Relaxed crystal structures

Ni6SnTeSe (I4mm), relaxed in r2SCAN:
{"group": "I4mm", "cell": {"a": 3.734, "c": 18.558}, "sites": [["Ni", "2a", 0, 0, 0], ["Ni", "2a", 0, 0, 0.2975], ["Ni", "4b", 0, 0.5, 0.0978], ["Ni", "4b", 0, 0.5, 0.4012], ["Sn", "2a", 0, 0, 0.4985], ["Te", "2a", 0, 0, 0.808], ["Se", "2a", 0, 0, 0.172]]}

Ni3SnP2 (Cmc21), relaxed in r2SCAN:
{"group": "Cmc2_1", "cell": {"a": 3.482, "b": 18.891, "c": 5.014}, "sites": [["Ni", "4a", 0, 0.0118, 0.51], ["Ni", "4a", 0, 0.6566, 0.0096], ["Ni", "4a", 0, 0.6261, 0.4954], ["Sn", "4a", 0, 0.7832, 0.1997], ["P", "4a", 0, 0.549, 0.8105], ["P", "4a", 0, 0.1043, 0.2201]]}

Ni3SnSiP (Cmc21), relaxed in r2SCAN:
{"group": "Cmc2_1", "cell": {"a": 3.437, "b": 19.03, "c": 5.02}, "sites": [["Ni", "4a", 0, 0.015, 0.515], ["Ni", "4a", 0, 0.6581, 0.0139], ["Ni", "4a", 0, 0.624, 0.4944], ["Sn", "4a", 0, 0.7847, 0.195], ["Si", "4a", 0, 0.5482, 0.8268], ["P", "4a", 0, 0.0997, 0.2057]]}

Ni3SnSiP (Cmc21), relaxed in PBEsol:
{"group": "Cmc2_1", "cell": {"a": 3.429, "b": 18.919, "c": 4.997}, "sites": [["Ni", "4a", 0, 0.016, 0.5191], ["Ni", "4a", 0, 0.6583, 0.015], ["Ni", "4a", 0, 0.6234, 0.4954], ["Sn", "4a", 0, 0.785, 0.1932], ["Si", "4a", 0, 0.5474, 0.8306], ["P", "4a", 0, 0.1001, 0.2061]]}
